Relaxed surfaces of TeS2Zn3 (Cmc21)

Miller indices refer to the conventional cell with roughly a = 11.9 Å, b = 6.8 Å, c = 6.5 Å. A slab's termination, or an adsorbate's site, needn't be the most stable one. Unless it was free, the lattice is the bulk crystal's, which may come from another functional.

A (110) slab (8 S, 4 Te and 12 Zn atoms), relaxed in r2SCAN+rVV10:
24
Lattice="6.4931 0 0 0 6.853 0 0 0 24.1537" pbc="T T F"
Te 4.049 2.169 6.885
S 0.816 4.667 7.088
Zn 2.975 4.36 7.637
Zn 6.409 2.693 7.725
Zn 6.456 5.817 8.89
Zn 3.217 1.101 9.131
S 4.099 5.755 9.067
S 0.833 1.134 9.17
Zn 3.481 4.477 10.935
S 4.093 2.217 11.035
Te 0.866 4.559 11.037
Zn 6.445 2.096 11.142
Zn 3.198 1.351 13.012
S 0.847 1.23 13.119
Te 4.112 5.741 13.117
Zn 0.235 5.823 13.218
S 4.08 2.313 14.984
Zn 6.463 2.346 15.023
S 0.852 4.545 15.086
Zn 3.21 4.483 15.264
Zn 3.163 0.754 16.429
Zn 6.222 5.94 16.517
S 4.062 5.633 17.066
Te 0.802 1.278 17.269

A (100) slab (8 S, 4 Te and 12 Zn atoms), relaxed in r2SCAN+rVV10 with the first 8 atoms held:
24
Lattice="6.4931 0 0 0 6.8326 0 0 0 24.1027" pbc="T T F"
Zn 3.419 2.053 11.032
Te 0.815 2.234 11.032
Te 4.061 4.599 11.032
Zn 0.172 4.779 11.032
S 4.049 1.1 13.071
S 0.802 5.732 13.071
Zn 6.391 1.054 13.181
Zn 3.145 5.778 13.181
S 0.796 2.304 7.062
S 4.042 4.529 7.062
Zn 2.944 2.651 7.663
Zn 6.191 4.182 7.663
Zn 6.418 1.089 8.821
Zn 3.171 5.744 8.821
S 4.049 1.09 8.968
S 0.802 5.743 8.968
S 0.817 2.298 14.921
Zn 3.2 2.32 14.924
S 4.063 4.535 14.921
Zn 6.447 4.512 14.924
Zn 6.387 0.924 16.506
Zn 3.141 5.909 16.506
Te 3.987 1.376 17.238
Te 0.741 5.457 17.238

A (010) slab (12 S, 6 Te and 18 Zn atoms), relaxed in r2SCAN+rVV10:
36
Lattice="6.4931 0 0 0 11.8814 0 0 0 22.4" pbc="T T F"
Te 3.995 0 6.938
S 4.021 3.904 7.073
S 4.021 7.977 7.073
Zn 6.124 3.782 7.714
Zn 6.124 8.099 7.714
Zn 6.322 0 7.904
Zn 3.555 5.941 8.029
Zn 3.275 2.099 8.32
Te 0.918 5.941 8.252
Zn 3.275 9.782 8.32
S 0.853 1.997 8.432
S 0.853 9.884 8.432
S 4.111 2.017 10.559
Zn 6.46 2.143 10.636
Te 4.134 5.941 10.618
Zn 6.46 9.738 10.636
S 4.111 9.865 10.559
Zn 0.247 5.941 10.839
Zn 3.493 0 11.561
Te 0.888 0 11.782
Zn 3.214 3.797 11.764
S 0.864 3.924 11.841
S 0.864 7.957 11.841
Zn 3.214 8.084 11.764
S 4.1 3.943 13.968
S 4.1 7.938 13.968
Te 4.164 0 14.148
Zn 0.029 3.841 14.08
Zn 0.029 8.04 14.08
Zn 0.309 0 14.371
Zn 3.075 5.941 14.496
Zn 2.878 2.159 14.686
Zn 2.878 9.723 14.686
S 0.775 2.037 15.327
S 0.775 9.845 15.327
Te 0.749 5.941 15.462

A (310) slab (12 S, 6 Te and 18 Zn atoms), relaxed in r2SCAN+rVV10:
36
Lattice="6.4931 0 0 0 11.8462 0 0 0 22.4799" pbc="T T F"
Te 0.701 7.868 6.862
S 0.769 0.071 7.097
S 0.815 3.957 7.218
Zn 2.87 0.207 7.74
Zn 3.044 7.703 7.7
Zn 2.91 3.938 7.951
Zn 0.02 1.994 8.114
S 4.116 2.017 8.347
Zn 0.312 10.01 8.333
Zn 0.039 5.818 8.35
Te 4.147 9.922 8.403
S 4.104 5.838 8.463
Zn 3.502 1.778 10.642
Te 0.884 1.923 10.614
S 0.868 6.004 10.585
Zn 3.219 6.098 10.658
S 0.871 9.85 10.657
Zn 3.216 9.85 10.885
Zn 6.463 7.908 11.595
Zn 0.255 4.134 11.838
S 4.117 7.908 11.823
Zn 6.466 11.66 11.822
Te 4.131 3.989 11.866
S 4.114 11.754 11.895
S 0.858 0.073 14.017
Zn 3.286 0.093 14.129
S 0.87 3.894 14.133
Zn 3.558 7.748 14.147
Te 0.901 7.835 14.077
Zn 3.267 3.918 14.366
Zn 6.156 1.973 14.529
Zn 6.116 5.704 14.74
Zn 6.291 10.055 14.78
S 4.061 1.954 15.262
S 4.016 5.84 15.383
Te 3.948 9.889 15.618
